Relaxed structures from a DFT study of interstitial O in amorphous Ga2O3

They can include metastable forms and reference structures, such as a clean host or a free molecule. Learned potentials proposed many of the starting structures, and made any amorphous part.

A periodic cell (Ga72O109), relaxed in r2SCAN:
181
Lattice="12.8044 0 0 0 12.8044 0 0 0 12.8044" pbc="T T T"
Ga 0.424 2.951 0.038
O 8.511 9.329 0.086
O 0.109 11.743 0.12
Ga 7.994 1.903 0.222
O 10.251 12.13 0.233
O 6.247 1.287 0.296
Ga 2.897 7.564 0.345
O 11.495 2.096 0.449
O 5.32 11.071 0.422
Ga 1.817 12.605 0.524
O 11.782 8.767 0.735
Ga 11.681 0.283 0.847
O 3.686 2.488 0.835
Ga 8.737 11.111 0.785
O 4.365 6.331 0.867
Ga 7.269 5.021 1.146
Ga 9.936 8.595 1.073
O 3.995 8.878 1.131
Ga 12.571 7.163 1.224
O 2.417 10.947 1.291
O 1.544 7.353 1.537
Ga 5.346 2.292 1.601
O 0.947 3.342 1.786
O 6.869 6.672 1.866
O 8.512 1.688 1.989
O 5.897 4.045 2.016
Ga 5.133 7.631 2.015
O 7.437 11.75 2.042
O 2 0.693 2.143
Ga 5.907 10.741 2.15
O 9.716 10.182 2.167
O 8.892 4.658 2.269
O 11.775 5.822 2.373
Ga 2.452 2.462 2.535
O 6.346 9.027 2.631
O 12.117 0.237 2.656
O 9.498 7.622 2.716
Ga 0.364 4.662 2.864
O 5.725 1.194 3.022
Ga 7.693 7.82 3.013
Ga 2.935 10.602 2.966
Ga 9.051 3.044 3.131
Ga 10.064 5.904 3.058
Ga 7.582 0.468 3.176
Ga 4.688 4.901 3.204
O 4.59 11.382 3.289
O 3.446 3.658 3.41
Ga 1.625 7.705 3.426
O 12.731 8.36 3.436
O 1.579 5.857 3.6
O 4.646 6.745 3.643
Ga 0.937 0.286 3.716
O 2.998 8.909 3.745
O 9.367 12.601 3.78
Ga 9.573 10.752 3.869
Ga 10.951 0.681 4.028
O 1.741 11.443 4.133
O 10.506 2.483 4.16
O 1.891 1.705 4.443
Ga 4.982 0.012 4.465
O 7.833 2.429 4.456
O 0.195 3.809 4.459
O 5.801 4.49 4.75
O 9.995 5.185 4.733
O 6.802 12.537 4.74
O 7.433 7.289 4.766
Ga 12.187 9.239 4.886
O 8.211 10.157 5.029
O 10.973 10.636 5.053
O 12.348 0.292 5.188
Ga 3.931 8.093 5.205
Ga 6.137 2.78 5.288
Ga 1.227 5.628 5.39
O 4.772 1.616 5.485
Ga 11.48 3.812 5.513
Ga 6.256 6.042 5.554
O 5.467 9.28 5.592
O 2.053 7.309 5.682
Ga 7.224 8.808 5.849
Ga 1.499 2.712 5.933
Ga 2.109 10.954 5.88
O 10.867 8.309 5.957
O 3.889 12.047 6.016
Ga 8.753 2.129 6.086
O 12.316 5.598 6.074
O 0.719 9.626 6.073
Ga 7.764 11.731 6.095
O 2.179 4.452 6.397
Ga 9.113 5.165 6.352
O 4.803 6.808 6.351
O 8.963 0.383 6.467
O 9.88 3.469 6.614
O 3.166 9.513 6.577
O 12.591 2.805 6.761
O 7.143 2.698 6.913
O 7.457 5.623 6.907
Ga 12.329 12.437 6.888
Ga 3.997 0.873 7.031
Ga 11.515 6.939 6.965
Ga 10.439 9.845 6.952
Ga 4.811 10.337 7.069
O 1.334 12.03 7.221
Ga 1.619 8.385 7.285
O 6.366 11.37 7.255
O 2.528 1.919 7.38
O 7.777 8.305 7.53
O 8.947 10.904 7.493
O 10.093 6.025 7.669
O 11.754 10.906 7.728
O 11.169 0.677 7.927
Ga 2.501 5.193 8.075
Ga 4.632 7.245 8.131
O 12.77 7.674 8.053
O 2.817 6.985 8.303
Ga 9.479 12.639 8.27
O 5.278 0.993 8.353
Ga 11.974 2.29 8.422
O 3.879 4.018 8.536
O 5.135 8.921 8.516
Ga 6.803 2.015 8.598
Ga 7.617 6.679 8.636
O 10.297 9.142 8.777
O 4.338 11.285 8.797
Ga 1.621 11.217 8.885
O 7.849 0.514 8.992
O 1.792 9.4 8.983
Ga 8.409 9.477 8.957
Ga 6.279 12.104 9.027
Ga 2.3 2.709 9.107
O 5.783 6.188 9.134
O 3.252 12.243 9.056
O 0.705 1.703 9.341
O 10.736 3.262 9.331
O 1.387 4.397 9.311
Ga 10.208 4.999 9.257
O 8.397 5.207 9.495
Ga 5.235 4.438 9.632
Ga 11.393 10.619 9.564
Ga 12.251 7.767 9.847
O 6.99 10.464 9.797
O 6.657 3.295 9.912
O 9.897 11.676 9.899
O 8.161 7.904 10.011
O 0.294 11.71 10.032
O 11.145 6.311 10.181
Ga 5.547 9.361 10.308
O 0.994 7.021 10.513
Ga 2.387 8.44 10.53
O 3.356 2.16 10.587
Ga 3.811 0.378 10.681
O 5.562 12.723 10.705
Ga 0.226 0.607 10.765
O 11.262 0.96 10.841
O 12.012 9.377 10.811
O 3.874 9.754 10.949
Ga 0.788 5.202 11.031
Ga 7.871 4.405 11.116
Ga 10.756 2.717 11.403
O 12.371 3.735 11.393
O 4.728 4.643 11.396
O 3.413 7.114 11.404
Ga 9.631 12.785 11.366
O 9.037 1.746 11.567
O 9.761 4.373 11.564
O 6.033 8.165 11.656
Ga 5.154 6.458 11.936
Ga 7.904 7.777 11.856
Ga 10.716 5.89 11.976
O 3.051 12.199 11.996
Ga 3.478 3.436 12.065
O 7.093 5.936 12.069
O 7.985 12.07 12.139
O 1.885 4.258 12.217
O 1.733 9.169 12.192
O 1.118 1.275 12.258
Ga 0.056 9.916 12.445
Ga 6.227 12.393 12.36
O 12.414 6.023 12.601
O 9.543 7.054 12.749
Ga 3.589 10.379 12.688
O 7.504 3.625 12.768

A periodic cell (Ga72O109), relaxed in HSE06:
181
Lattice="12.8044 0 0 0 12.8044 0 0 0 12.8044" pbc="T T T"
Ga 0.423 2.934 0.038
O 8.516 9.319 0.084
O 0.111 11.726 0.141
Ga 8.001 1.917 0.236
O 10.254 12.123 0.238
O 6.264 1.289 0.301
Ga 2.899 7.58 0.346
O 11.505 2.079 0.448
O 5.336 11.082 0.425
Ga 1.816 12.597 0.525
O 11.778 8.755 0.728
O 3.696 2.486 0.827
Ga 8.742 11.097 0.784
Ga 11.685 0.271 0.853
O 4.364 6.344 0.86
Ga 9.933 8.583 1.07
O 4.002 8.882 1.132
Ga 7.267 5.014 1.156
Ga 12.575 7.153 1.201
O 2.438 10.952 1.298
O 1.542 7.35 1.532
Ga 5.345 2.283 1.604
O 0.948 3.357 1.779
O 6.863 6.659 1.868
O 8.505 1.692 2.002
O 5.898 4.035 2.02
Ga 5.13 7.626 2.017
O 7.446 11.736 2.042
O 1.986 0.7 2.137
Ga 5.914 10.734 2.15
O 9.706 10.166 2.173
O 8.894 4.649 2.282
O 11.781 5.827 2.362
Ga 2.44 2.464 2.529
O 6.351 9.018 2.616
O 12.115 0.237 2.662
O 9.486 7.601 2.699
Ga 0.367 4.671 2.864
O 5.729 1.172 3.01
Ga 7.688 7.807 3.006
Ga 2.944 10.605 2.974
Ga 9.048 3.038 3.147
Ga 10.073 5.897 3.052
Ga 7.582 0.454 3.168
Ga 4.693 4.893 3.208
O 4.601 11.373 3.293
O 3.452 3.651 3.388
Ga 1.618 7.713 3.416
O 12.738 8.38 3.45
O 1.568 5.87 3.607
O 4.644 6.734 3.634
Ga 0.934 0.285 3.715
O 2.995 8.906 3.743
O 9.371 12.597 3.782
Ga 9.568 10.75 3.869
Ga 10.952 0.679 4.033
O 1.758 11.454 4.14
O 10.505 2.477 4.162
O 1.865 1.72 4.433
Ga 4.995 0.009 4.465
O 7.83 2.451 4.474
O 0.184 3.829 4.456
O 10.009 5.197 4.732
O 6.811 12.541 4.739
O 5.794 4.495 4.761
O 7.42 7.299 4.759
Ga 12.192 9.244 4.902
O 8.206 10.164 5.033
O 10.96 10.622 5.055
O 12.344 0.272 5.189
Ga 3.92 8.102 5.212
Ga 6.142 2.794 5.307
Ga 1.224 5.641 5.394
O 4.789 1.618 5.478
Ga 11.48 3.821 5.513
Ga 6.255 6.049 5.551
O 5.46 9.28 5.601
O 2.055 7.317 5.691
Ga 7.216 8.815 5.841
Ga 1.494 2.718 5.932
Ga 2.115 10.966 5.889
O 10.881 8.315 5.977
O 3.888 12.064 6.013
Ga 8.745 2.136 6.097
O 12.322 5.605 6.084
O 0.726 9.634 6.08
Ga 7.76 11.738 6.101
Ga 9.125 5.174 6.348
O 4.806 6.819 6.342
O 2.166 4.456 6.397
O 8.95 0.394 6.477
O 9.877 3.476 6.601
O 3.166 9.526 6.579
O 12.587 2.806 6.752
O 7.14 2.702 6.928
O 7.47 5.635 6.89
Ga 12.329 12.434 6.894
Ga 4.005 0.886 7.018
Ga 11.521 6.941 6.977
Ga 10.43 9.853 6.953
Ga 4.813 10.327 7.085
O 1.331 12.023 7.235
Ga 1.62 8.388 7.289
O 6.358 11.374 7.256
O 2.533 1.923 7.372
O 7.761 8.308 7.524
O 8.942 10.915 7.488
O 10.103 6.019 7.668
O 11.746 10.909 7.732
O 11.166 0.677 7.921
Ga 2.501 5.183 8.075
Ga 4.628 7.241 8.122
O 12.77 7.683 8.062
O 2.819 6.971 8.291
Ga 9.475 12.641 8.271
O 5.271 0.997 8.352
Ga 11.971 2.29 8.412
O 3.877 4.016 8.54
O 5.118 8.915 8.52
Ga 6.794 2.015 8.608
Ga 7.612 6.678 8.629
O 10.272 9.162 8.775
O 4.341 11.302 8.799
Ga 8.392 9.473 8.946
Ga 1.617 11.209 8.894
O 7.841 0.517 8.989
O 1.804 9.394 8.991
Ga 6.277 12.107 9.027
Ga 2.3 2.701 9.103
O 5.782 6.181 9.109
O 3.26 12.205 9.084
O 0.699 1.704 9.331
O 10.748 3.271 9.323
O 1.394 4.386 9.31
Ga 10.205 4.999 9.258
O 8.397 5.215 9.491
Ga 5.232 4.444 9.63
Ga 11.378 10.611 9.562
O 6.978 10.46 9.785
O 6.657 3.309 9.907
Ga 12.274 7.754 9.858
O 9.904 11.693 9.899
O 8.15 7.904 10.001
O 0.293 11.71 10.034
O 11.145 6.315 10.174
Ga 5.539 9.361 10.305
O 1.007 7.002 10.516
Ga 2.388 8.447 10.544
O 3.351 2.148 10.582
Ga 3.814 0.371 10.686
O 5.565 12.726 10.708
Ga 0.219 0.611 10.751
O 11.26 0.964 10.842
O 12.021 9.372 10.798
Ga 0.792 5.184 11.029
O 3.875 9.759 10.964
Ga 7.87 4.419 11.114
Ga 10.759 2.714 11.403
O 12.368 3.73 11.402
O 4.716 4.65 11.387
O 3.417 7.13 11.41
Ga 9.637 12.783 11.377
O 9.762 4.373 11.543
O 9.049 1.739 11.592
O 6.035 8.158 11.639
Ga 7.902 7.776 11.844
Ga 5.151 6.461 11.939
Ga 10.712 5.891 11.96
O 3.065 12.206 12.012
Ga 3.482 3.428 12.059
O 7.086 5.937 12.066
O 7.994 12.057 12.14
O 1.883 4.233 12.205
O 1.722 9.159 12.198
O 1.107 1.258 12.251
Ga 0.051 9.91 12.443
Ga 6.242 12.4 12.358
O 12.406 6.02 12.586
O 9.542 7.053 12.73
Ga 3.611 10.394 12.699
O 7.522 3.637 12.769

A periodic cell (Ga72O109, charge -1, net moment 1 μB), relaxed in r2SCAN:
181
Lattice="12.8044 0 0 0 12.8044 0 0 0 12.8044" pbc="T T T"
O 8.569 9.378 0.019
Ga 8.019 1.843 0.13
O 6.229 1.31 0.201
O 10.329 12.102 0.166
Ga 2.905 7.668 0.28
O 11.575 2.144 0.392
O 5.555 10.931 0.376
Ga 1.92 12.654 0.525
Ga 11.778 0.307 0.689
O 11.819 8.836 0.739
Ga 8.773 11.156 0.734
O 3.719 2.59 0.823
O 4.375 6.394 0.78
Ga 9.97 8.626 1.045
Ga 7.292 5.023 1.115
O 4.041 8.928 1.12
O 2.402 10.915 1.234
Ga 12.623 7.244 1.271
O 1.614 7.401 1.534
Ga 5.371 2.296 1.558
O 0.996 3.333 1.735
O 8.493 1.684 1.93
O 6.873 6.664 1.855
O 5.93 4.048 1.999
Ga 5.136 7.622 1.994
O 7.498 11.744 2.05
O 9.725 10.198 2.122
O 2.068 0.709 2.16
Ga 5.988 10.715 2.162
O 8.891 4.671 2.267
O 11.766 5.828 2.325
O 12.169 0.254 2.533
Ga 2.492 2.489 2.512
O 9.512 7.63 2.703
O 6.362 9 2.672
Ga 0.343 4.655 2.773
Ga 2.944 10.567 2.909
O 5.729 1.186 2.976
Ga 7.708 7.784 3.014
Ga 9.024 3.034 3.082
Ga 10.08 5.909 3.057
Ga 7.597 0.477 3.163
Ga 4.734 4.871 3.226
O 4.595 11.389 3.187
O 12.766 8.265 3.394
O 3.548 3.574 3.454
O 1.616 5.782 3.52
Ga 1.692 7.641 3.454
O 4.643 6.716 3.61
Ga 0.958 0.274 3.684
O 3.046 8.893 3.713
O 9.384 12.612 3.745
Ga 9.546 10.761 3.817
Ga 10.98 0.69 3.884
O 10.488 2.472 4.092
O 1.707 11.387 4.054
Ga 4.973 0.018 4.386
O 7.816 2.378 4.42
O 0.171 3.816 4.366
O 1.9 1.677 4.466
O 10.012 5.183 4.732
O 6.782 12.472 4.681
O 5.842 4.469 4.772
O 7.445 7.255 4.77
Ga 12.179 9.167 4.822
O 8.22 10.137 5.016
O 10.961 10.556 4.952
O 12.325 0.267 5.087
Ga 3.964 8.091 5.188
Ga 6.126 2.751 5.332
Ga 1.246 5.525 5.315
Ga 11.511 3.792 5.458
O 4.822 1.521 5.553
Ga 6.303 6 5.611
O 2.068 7.241 5.579
O 5.492 9.315 5.605
Ga 7.228 8.783 5.827
Ga 2.067 10.899 5.818
O 3.803 12.01 5.82
O 10.864 8.242 5.903
Ga 8.786 2.087 6.027
Ga 1.588 2.61 6.002
O 0.71 9.552 6.016
O 12.36 5.559 6.069
Ga 7.695 11.704 6.083
O 2.219 4.37 6.333
O 8.914 0.338 6.431
Ga 9.166 5.126 6.371
O 4.884 6.861 6.358
O 3.165 9.436 6.495
O 9.928 3.415 6.572
O 12.629 2.773 6.702
Ga 10.38 9.818 6.831
Ga 12.318 12.447 6.81
O 7.208 2.706 6.895
O 7.519 5.608 6.941
Ga 11.559 6.916 6.944
Ga 4.032 0.682 7.111
Ga 4.781 10.277 7.119
O 1.301 12.026 7.12
Ga 1.654 8.341 7.251
O 6.276 11.426 7.278
O 2.624 1.861 7.45
O 7.739 8.315 7.534
O 8.872 10.873 7.458
O 11.608 10.958 7.567
O 10.157 5.984 7.673
O 11.14 0.708 7.833
Ga 2.712 5.087 7.978
O 12.798 7.682 8.026
O 3.725 11.647 8.083
O 4.277 4.171 8.203
O 2.847 6.932 8.194
Ga 4.655 7.269 8.152
Ga 9.514 12.598 8.204
Ga 11.916 2.311 8.344
O 5.357 0.982 8.387
Ga 6.845 2.063 8.586
Ga 7.667 6.714 8.649
O 5.019 8.999 8.582
O 10.312 9.129 8.67
Ga 1.808 11.34 8.839
O 1.863 9.442 8.927
Ga 8.451 9.497 8.933
O 7.928 0.563 8.984
Ga 6.429 12.172 9.023
Ga 2.255 2.528 9.184
O 5.857 6.316 9.192
O 0.569 1.821 9.341
O 10.723 3.261 9.325
O 1.695 4.345 9.326
Ga 10.242 5.015 9.303
Ga 11.42 10.582 9.446
O 8.434 5.247 9.512
Ga 5.34 4.497 9.579
Ga 12.322 7.747 9.835
O 7.026 10.486 9.768
O 0.162 11.599 9.796
O 9.896 11.646 9.839
O 6.733 3.322 9.919
O 2.325 12.786 9.883
O 8.246 7.94 10.005
O 11.194 6.325 10.186
O 1.083 6.996 10.436
Ga 5.572 9.438 10.354
Ga 2.416 8.528 10.466
Ga 0.411 0.456 10.626
O 3.531 2.304 10.569
O 5.492 12.542 10.623
Ga 3.798 0.456 10.799
O 11.982 9.328 10.772
O 11.409 0.901 10.883
O 3.907 9.983 10.934
Ga 0.912 5.21 10.974
Ga 7.947 4.423 11.129
O 12.452 3.807 11.349
O 4.772 4.747 11.317
O 3.507 7.277 11.326
Ga 9.742 12.795 11.297
Ga 10.866 2.706 11.358
O 9.142 1.764 11.516
O 9.845 4.398 11.55
O 6.098 8.216 11.638
Ga 7.972 7.803 11.837
Ga 5.203 6.529 11.88
Ga 3.562 3.531 12.038
Ga 10.809 5.912 11.998
O 7.15 5.962 12.072
O 1.729 9.139 12.127
O 1.208 1.271 12.2
O 1.953 4.313 12.221
O 8.018 12.234 12.159
Ga 6.205 12.394 12.311
Ga 0.066 9.922 12.361
O 3.526 12.465 12.422
O 12.494 6.123 12.614
O 9.596 7.079 12.74
Ga 3.747 10.487 12.735
Ga 0.52 2.95 12.765
O 7.563 3.608 12.752
O 0.219 11.771 12.768

A periodic cell (Ga72O109, charge -1, net moment 1 μB), relaxed in HSE06:
181
Lattice="12.8044 0 0 0 12.8044 0 0 0 12.8044" pbc="T T T"
O 8.572 9.362 0.024
O 0.214 11.748 0.002
Ga 8.028 1.861 0.143
O 6.251 1.306 0.203
O 10.327 12.103 0.177
Ga 2.91 7.675 0.284
O 11.578 2.128 0.395
O 5.554 10.954 0.385
Ga 1.915 12.639 0.533
Ga 11.78 0.296 0.703
O 11.815 8.812 0.731
Ga 8.777 11.14 0.734
O 3.733 2.584 0.813
O 4.375 6.398 0.779
Ga 9.969 8.612 1.043
Ga 7.294 5.013 1.121
O 4.051 8.923 1.115
Ga 12.627 7.222 1.235
O 2.425 10.913 1.25
O 1.608 7.39 1.526
Ga 5.375 2.284 1.557
O 0.998 3.346 1.731
O 8.491 1.686 1.94
O 6.869 6.648 1.857
O 5.936 4.034 2
Ga 5.136 7.615 1.996
O 9.721 10.182 2.126
O 7.508 11.728 2.054
O 2.059 0.711 2.159
Ga 5.992 10.711 2.162
O 8.9 4.66 2.271
O 11.779 5.833 2.317
O 12.17 0.256 2.546
Ga 2.486 2.488 2.501
O 9.501 7.608 2.683
O 6.371 8.992 2.65
Ga 0.352 4.66 2.779
Ga 2.954 10.573 2.927
O 5.738 1.164 2.963
Ga 10.091 5.9 3.044
Ga 7.704 7.771 3.004
Ga 9.027 3.027 3.092
Ga 7.6 0.463 3.154
Ga 4.742 4.864 3.221
O 4.61 11.377 3.207
O 3.549 3.574 3.426
Ga 1.68 7.653 3.441
O 12.772 8.293 3.411
O 1.606 5.8 3.532
O 4.648 6.704 3.601
Ga 0.959 0.276 3.69
O 3.045 8.886 3.707
O 9.391 12.608 3.746
Ga 9.549 10.759 3.817
Ga 10.983 0.688 3.896
O 10.488 2.466 4.096
O 1.732 11.402 4.074
Ga 4.989 0.015 4.393
O 7.818 2.397 4.43
O 0.161 3.833 4.368
O 1.879 1.694 4.46
O 10.024 5.196 4.725
O 6.795 12.485 4.686
O 5.839 4.475 4.776
O 7.438 7.266 4.761
Ga 12.19 9.179 4.843
O 8.217 10.148 5.017
O 10.952 10.548 4.961
O 12.325 0.251 5.093
Ga 3.949 8.097 5.193
Ga 6.138 2.765 5.338
Ga 1.244 5.546 5.324
O 4.834 1.537 5.534
Ga 11.512 3.806 5.463
Ga 6.3 6.012 5.6
O 2.067 7.254 5.59
O 5.49 9.31 5.605
Ga 7.227 8.791 5.818
Ga 2.081 10.915 5.837
O 10.882 8.254 5.925
O 3.819 12.029 5.855
Ga 8.782 2.097 6.032
Ga 1.577 2.625 5.996
O 0.722 9.568 6.032
O 12.362 5.57 6.075
Ga 7.704 11.713 6.086
O 2.204 4.381 6.338
O 4.883 6.869 6.348
O 8.909 0.354 6.441
Ga 9.175 5.142 6.359
O 3.171 9.444 6.494
O 9.922 3.429 6.557
O 12.624 2.78 6.7
Ga 10.381 9.826 6.841
Ga 12.319 12.439 6.816
O 7.206 2.71 6.902
O 7.529 5.624 6.918
Ga 11.566 6.921 6.956
Ga 4.045 0.72 7.09
Ga 4.795 10.274 7.113
O 1.3 12.023 7.14
Ga 1.658 8.35 7.258
O 6.286 11.422 7.28
O 2.624 1.873 7.44
O 7.734 8.319 7.523
O 8.877 10.885 7.455
O 11.611 10.956 7.578
O 10.164 5.982 7.667
O 11.142 0.704 7.83
Ga 2.703 5.088 7.983
O 12.803 7.688 8.037
Ga 4.653 7.271 8.14
O 3.734 11.626 8.09
O 4.261 4.172 8.218
O 2.851 6.929 8.19
Ga 9.513 12.604 8.209
Ga 11.917 2.306 8.34
O 5.36 0.981 8.374
Ga 6.841 2.064 8.589
Ga 7.664 6.716 8.638
O 5.018 8.995 8.579
O 10.291 9.148 8.675
O 1.872 9.441 8.939
Ga 8.435 9.497 8.922
Ga 1.779 11.333 8.857
O 7.92 0.566 8.981
Ga 6.428 12.174 9.021
Ga 2.252 2.528 9.179
O 5.857 6.312 9.165
O 0.571 1.814 9.331
O 10.732 3.264 9.316
O 1.688 4.338 9.323
Ga 10.24 5.011 9.295
O 8.437 5.256 9.506
Ga 11.405 10.58 9.454
Ga 5.339 4.507 9.576
Ga 12.339 7.734 9.846
O 7.013 10.483 9.758
O 0.146 11.592 9.818
O 9.899 11.663 9.841
O 6.734 3.337 9.906
O 2.311 12.77 9.89
O 8.23 7.943 9.993
O 11.197 6.32 10.172
Ga 5.568 9.43 10.35
O 1.09 6.978 10.445
Ga 2.419 8.532 10.481
Ga 0.409 0.46 10.621
O 3.518 2.289 10.567
O 5.486 12.549 10.62
Ga 3.782 0.442 10.801
O 11.989 9.319 10.767
O 11.408 0.902 10.884
O 3.913 9.976 10.949
Ga 0.908 5.191 10.975
Ga 7.946 4.434 11.122
O 4.764 4.749 11.31
O 3.507 7.283 11.335
Ga 9.746 12.79 11.31
Ga 10.867 2.698 11.358
O 12.45 3.79 11.353
O 9.148 1.752 11.537
O 9.844 4.392 11.53
O 6.1 8.206 11.625
Ga 7.972 7.8 11.825
Ga 5.2 6.528 11.886
Ga 3.563 3.521 12.029
Ga 10.799 5.907 11.976
O 7.146 5.96 12.068
O 1.72 9.131 12.134
O 1.191 1.25 12.21
O 1.95 4.286 12.209
O 8.024 12.201 12.151
Ga 6.221 12.396 12.299
Ga 0.06 9.913 12.364
O 3.511 12.456 12.419
O 12.482 6.102 12.593
O 7.575 3.618 12.747
O 9.597 7.076 12.718
Ga 3.761 10.492 12.745
Ga 0.515 2.933 12.769

A periodic cell (Ga72O109, charge -2), relaxed in r2SCAN:
181
Lattice="12.8044 0 0 0 12.8044 0 0 0 12.8044" pbc="T T T"
O 8.57 9.382 0.021
Ga 8.031 1.862 0.143
O 6.247 1.317 0.208
O 10.324 12.129 0.18
Ga 2.891 7.664 0.276
O 11.565 2.191 0.384
O 5.557 10.935 0.353
Ga 1.905 12.65 0.509
Ga 11.781 0.344 0.66
Ga 8.782 11.16 0.736
O 3.723 2.588 0.812
O 4.376 6.392 0.764
O 11.808 8.863 0.76
Ga 7.292 5.034 1.123
Ga 9.96 8.621 1.054
O 4.04 8.923 1.11
O 2.39 10.904 1.214
Ga 12.619 7.282 1.338
Ga 5.364 2.296 1.566
O 1.625 7.409 1.56
O 1.003 3.349 1.726
O 8.489 1.689 1.944
O 6.876 6.673 1.857
O 5.937 4.049 2.002
Ga 5.128 7.614 1.988
O 7.491 11.753 2.024
O 2.063 0.702 2.143
O 9.711 10.194 2.13
Ga 5.985 10.714 2.14
O 8.881 4.674 2.293
O 11.75 5.845 2.379
O 12.157 0.287 2.515
Ga 2.477 2.48 2.524
O 9.501 7.633 2.725
O 6.354 9.002 2.667
Ga 0.33 4.663 2.762
Ga 2.941 10.564 2.893
O 5.714 1.171 2.966
Ga 7.695 7.793 3.031
Ga 8.998 3.035 3.108
Ga 10.063 5.911 3.091
O 4.586 11.39 3.122
Ga 7.573 0.472 3.161
Ga 4.742 4.86 3.238
O 3.578 3.539 3.444
O 12.78 8.254 3.392
O 1.624 5.761 3.519
Ga 1.716 7.625 3.487
O 4.641 6.702 3.595
Ga 0.946 0.258 3.664
O 3.062 8.895 3.717
O 9.374 12.605 3.741
Ga 9.535 10.755 3.826
Ga 10.971 0.683 3.883
O 1.656 11.355 4.011
O 10.462 2.46 4.117
O 0.144 3.82 4.346
Ga 4.937 0.005 4.384
O 1.872 1.683 4.435
O 7.79 2.378 4.435
O 6.764 12.444 4.654
O 5.842 4.463 4.791
O 9.993 5.176 4.762
O 7.423 7.269 4.784
Ga 12.192 9.169 4.82
O 8.211 10.129 5.018
O 10.955 10.542 4.95
O 12.319 0.245 5.077
Ga 3.979 8.137 5.21
Ga 1.242 5.502 5.314
Ga 6.099 2.746 5.391
Ga 11.509 3.782 5.457
O 4.834 1.496 5.593
Ga 6.302 5.997 5.625
O 2.046 7.233 5.566
O 5.476 9.35 5.635
O 3.787 12.012 5.696
Ga 2.099 10.925 5.786
O 10.882 8.234 5.905
Ga 7.199 8.798 5.85
Ga 8.783 2.085 6.024
Ga 1.616 2.565 6.014
O 0.721 9.568 6.002
O 12.365 5.536 6.092
Ga 7.678 11.706 6.071
O 2.229 4.335 6.309
O 8.898 0.336 6.426
Ga 9.167 5.107 6.412
O 4.888 6.878 6.353
O 3.151 9.427 6.498
O 9.94 3.398 6.592
O 12.636 2.75 6.68
Ga 10.39 9.812 6.836
Ga 12.348 12.439 6.812
O 7.229 2.725 6.92
O 7.521 5.619 6.956
Ga 11.566 6.906 6.951
Ga 4.016 0.517 7.136
O 1.336 12.038 7.107
Ga 4.718 10.33 7.171
Ga 1.649 8.354 7.253
O 6.272 11.434 7.264
O 2.65 1.815 7.438
O 7.748 8.324 7.542
O 8.878 10.872 7.451
O 11.631 10.95 7.559
O 10.171 5.974 7.696
O 11.135 0.694 7.82
Ga 2.764 5.03 7.948
O 12.796 7.687 8.032
O 4.391 4.227 8.106
O 2.84 6.888 8.172
Ga 4.642 7.253 8.155
O 3.793 11.618 8.226
Ga 9.504 12.588 8.199
Ga 11.875 2.32 8.307
O 5.361 0.984 8.389
Ga 6.849 2.05 8.597
O 5.01 8.978 8.586
Ga 7.661 6.735 8.662
O 10.322 9.139 8.672
Ga 1.959 11.383 8.831
O 1.869 9.439 8.93
Ga 8.461 9.514 8.94
O 7.928 0.545 8.992
Ga 6.379 12.173 9.009
Ga 2.248 2.386 9.19
O 5.861 6.333 9.214
O 0.5 1.861 9.344
O 10.706 3.263 9.33
O 1.781 4.269 9.307
Ga 10.237 5.027 9.347
Ga 11.474 10.593 9.434
O 8.425 5.261 9.517
Ga 5.36 4.495 9.562
O 2.294 0.159 9.842
Ga 12.333 7.741 9.847
O 7.013 10.49 9.757
O 0.24 11.59 9.783
O 9.931 11.645 9.834
O 6.747 3.318 9.931
O 8.257 7.955 10.014
O 11.176 6.354 10.213
Ga 5.559 9.442 10.341
O 1.083 6.952 10.427
Ga 2.424 8.538 10.462
Ga 0.404 0.461 10.604
O 3.581 2.317 10.56
O 5.507 12.558 10.641
Ga 3.815 0.455 10.772
O 11.995 9.331 10.771
O 11.407 0.891 10.914
Ga 0.979 5.154 10.884
O 3.893 9.971 10.943
Ga 7.945 4.434 11.132
Ga 10.869 2.714 11.35
O 12.456 3.847 11.336
O 4.775 4.755 11.295
O 3.497 7.271 11.319
Ga 9.733 12.79 11.293
O 9.142 1.767 11.521
O 9.854 4.417 11.535
O 6.095 8.224 11.633
Ga 7.968 7.81 11.841
Ga 5.199 6.537 11.863
Ga 3.582 3.523 12.024
Ga 10.831 5.923 12.029
O 7.145 5.969 12.074
O 1.708 9.103 12.126
O 8.03 12.209 12.137
O 1.17 1.279 12.21
O 1.968 4.304 12.201
Ga 6.227 12.401 12.313
Ga 0.063 9.92 12.369
O 3.488 12.447 12.378
O 12.481 6.152 12.693
Ga 3.751 10.489 12.734
Ga 0.524 2.979 12.756
O 7.585 3.625 12.762
O 9.583 7.076 12.756
O 0.207 11.77 12.765
